Relaxed crystal structures

GaC5NH5I3 (P-1), relaxed in r2SCAN+rVV10:
{"group": "P-1", "cell": {"a": 7.179, "b": 8.907, "c": 9.75, "alpha": 74.28, "beta": 79.49, "gamma": 67.9}, "sites": [["N", "2i", 0.2114, 0.4283, 0.2709], ["H", "2i", 0.0648, 0.3691, 0.1397], ["H", "2i", 0.2907, 0.0737, 0.1749], ["H", "2i", 0.3697, 0.4688, 0.4064], ["H", "2i", 0.39, 0.8227, 0.5483], ["H", "2i", 0.4285, 0.0248, 0.667], ["Ga", "2i", 0.0383, 0.6688, 0.2167], ["C", "2i", 0.1879, 0.3207, 0.2075], ["C", "2i", 0.3136, 0.1565, 0.2284], ["C", "2i", 0.3593, 0.3767, 0.3575], ["C", "2i", 0.4683, 0.1027, 0.3167], ["C", "2i", 0.4908, 0.2142, 0.3825], ["I", "2i", 0.0504, 0.8073, 0.4092], ["I", "2i", 0.2058, 0.7648, 0.975], ["I", "2i", 0.313, 0.3289, 0.7941]]}

GaCH3Te (P3m1), relaxed in r2SCAN+rVV10:
{"group": "P3m1", "cell": {"a": 4.079, "c": 6.576}, "sites": [["Te", "1a", 0, 0, 0], ["Ga", "1b", "1/3", "2/3", 0.1884], ["C", "1b", "1/3", "2/3", 0.4866], ["H", "3d", 0.4782, 0.5218, 0.5444]]}

GaAl2BC3 (P63/mmc), relaxed in r2SCAN+rVV10:
{"group": "P6_3/mmc", "cell": {"a": 3.402, "c": 16.144}, "sites": [["Ga", "2b", 0, 0, 0.25], ["Al", "4f", "1/3", "2/3", 0.1206], ["B", "2a", 0, 0, 0], ["C", "2c", "1/3", "2/3", 0.25], ["C", "4e", 0, 0, 0.0889]]}

GaAl2BC3 (P63mc), relaxed in r2SCAN+rVV10:
{"group": "P6_3mc", "cell": {"a": 3.412, "c": 15.947}, "sites": [["Al", "2a", 0, 0, 0.25], ["Ga", "2b", "1/3", "2/3", 0.1165], ["Al", "2b", "1/3", "2/3", 0.373], ["B", "2a", 0, 0, -0.0074], ["C", "2b", "1/3", "2/3", 0.2468], ["C", "2a", 0, 0, 0.0825], ["C", "2a", 0, 0, 0.4026]]}

GaCH3Te (P312), relaxed in r2SCAN+rVV10:
{"group": "P312", "cell": {"a": 4.059, "c": 13.415}, "sites": [["Ga", "2i", "2/3", "1/3", 0.0904], ["Te", "2h", "1/3", "2/3", 0.1849], ["C", "2g", 0, 0, 0.4433], ["H", "6l", 0.2524, 0.0029, 0.4135]]}

GaCH3Te (C2), relaxed in r2SCAN+rVV10:
{"group": "C2", "cell": {"a": 4.055, "b": 7.037, "c": 13.229, "beta": 90.65}, "sites": [["Ga", "4c", 0.0037, 0, 0.0918], ["Te", "4c", 0.007, 0.6668, 0.1875], ["C", "4c", 0.0765, 0.337, 0.5528], ["H", "4c", 0.8868, 0.3368, 0.611], ["H", "4c", 0.2313, 0.2116, 0.5652], ["H", "4c", 0.232, 0.4621, 0.5657]]}

GaC2H6TeCl (P1), relaxed in r2SCAN+rVV10:
{"group": "P1", "cell": {"a": 4.049, "b": 4.068, "c": 11.09, "alpha": 89.89, "beta": 91.51, "gamma": 119.91}, "sites": [["Te", "1a", 0, 0, 0], ["Ga", "1a", 0.3424, 0.6698, 0.1101], ["Cl", "1a", 0.3636, 0.678, 0.3021], ["C", "1a", 0.7527, 0.3292, 0.6927], ["C", "1a", 0.5967, 0.3405, 0.5674], ["H", "1a", 0.5645, 0.3239, 0.7629], ["H", "1a", 0.7831, 0.3452, 0.4971], ["H", "1a", 0.0346, 0.5772, 0.7104], ["H", "1a", 0.7819, 0.0774, 0.704], ["H", "1a", 0.3148, 0.0932, 0.5497], ["H", "1a", 0.5683, 0.5925, 0.5563]]}

GaC2H6TeI (P1), relaxed in r2SCAN+rVV10:
{"group": "P1", "cell": {"a": 4.11, "b": 4.127, "c": 11.744, "alpha": 89.7, "beta": 91.74, "gamma": 119.92}, "sites": [["Te", "1a", 0, 0, 0], ["Ga", "1a", 0.3428, 0.6696, 0.1035], ["I", "1a", 0.3758, 0.6754, 0.3142], ["C", "1a", 0.7529, 0.3261, 0.7091], ["C", "1a", 0.596, 0.3393, 0.5913], ["H", "1a", 0.5678, 0.316, 0.7759], ["H", "1a", 0.7797, 0.349, 0.5242], ["H", "1a", 0.0294, 0.5723, 0.7261], ["H", "1a", 0.7855, 0.0798, 0.7186], ["H", "1a", 0.3192, 0.0938, 0.5743], ["H", "1a", 0.5641, 0.5861, 0.5819]]}

GaC2H6TeBr (P1), relaxed in r2SCAN+rVV10:
{"group": "P1", "cell": {"a": 4.062, "b": 4.081, "c": 11.364, "alpha": 89.76, "beta": 91.77, "gamma": 119.92}, "sites": [["Te", "1a", 0, 0, 0], ["Ga", "1a", 0.3436, 0.6699, 0.1076], ["Br", "1a", 0.37, 0.678, 0.3076], ["C", "1a", 0.7512, 0.3244, 0.6999], ["C", "1a", 0.594, 0.3363, 0.5777], ["H", "1a", 0.5633, 0.316, 0.7684], ["H", "1a", 0.7803, 0.3443, 0.5089], ["H", "1a", 0.0313, 0.573, 0.7176], ["H", "1a", 0.7831, 0.0749, 0.7104], ["H", "1a", 0.3139, 0.0883, 0.56], ["H", "1a", 0.5628, 0.5861, 0.5673]]}

GaAlC2H6Te2 (P2), relaxed in r2SCAN:
{"group": "P2", "cell": {"a": 4.09, "b": 7.092, "c": 13.836, "beta": 91.32}, "sites": [["Ga", "2e", 0.0083, 0, 0.0885], ["Al", "2e", 0.5077, 0.5028, 0.0922], ["Te", "2e", 0.0146, 0.6697, 0.1831], ["Te", "2e", 0.515, 0.1665, 0.1799], ["C", "2e", 0.0732, 0.3367, 0.5511], ["C", "2e", 0.5737, 0.8368, 0.551], ["H", "2e", 0.8823, 0.3362, 0.6051], ["H", "2e", 0.3836, 0.8364, 0.6053], ["H", "2e", 0.2265, 0.2127, 0.5642], ["H", "2e", 0.7271, 0.7128, 0.5639], ["H", "2e", 0.2258, 0.4609, 0.5645], ["H", "2e", 0.7267, 0.961, 0.5643]]}

Ga2C4H12Te2IBr (P1), relaxed in r2SCAN:
{"group": "P1", "cell": {"a": 4.134, "b": 8.275, "c": 12.097, "alpha": 88.86, "beta": 92.46, "gamma": 119.98}, "sites": [["Te", "1a", 0, 0, 0], ["Te", "1a", -0.0022, 0.4981, 0.0001], ["Ga", "1a", 0.3449, 0.333, 0.1013], ["Ga", "1a", 0.3442, 0.8323, 0.0982], ["I", "1a", 0.3764, 0.3328, 0.3059], ["Br", "1a", 0.3732, 0.8329, 0.2866], ["C", "1a", 0.7453, 0.1573, 0.6997], ["C", "1a", 0.7425, 0.6617, 0.6951], ["C", "1a", 0.5933, 0.1635, 0.5839], ["C", "1a", 0.5943, 0.6667, 0.5785], ["H", "1a", 0.5606, 0.1542, 0.7629], ["H", "1a", 0.5526, 0.6561, 0.7573], ["H", "1a", 0.7765, 0.1663, 0.5205], ["H", "1a", 0.7833, 0.6725, 0.5161], ["H", "1a", 0.021, 0.2792, 0.7162], ["H", "1a", 0.015, 0.7853, 0.7126], ["H", "1a", 0.7739, 0.0337, 0.7114], ["H", "1a", 0.777, 0.5399, 0.7075], ["H", "1a", 0.3174, 0.0421, 0.5673], ["H", "1a", 0.322, 0.5431, 0.561], ["H", "1a", 0.566, 0.2876, 0.5724], ["H", "1a", 0.5595, 0.7884, 0.5661]]}
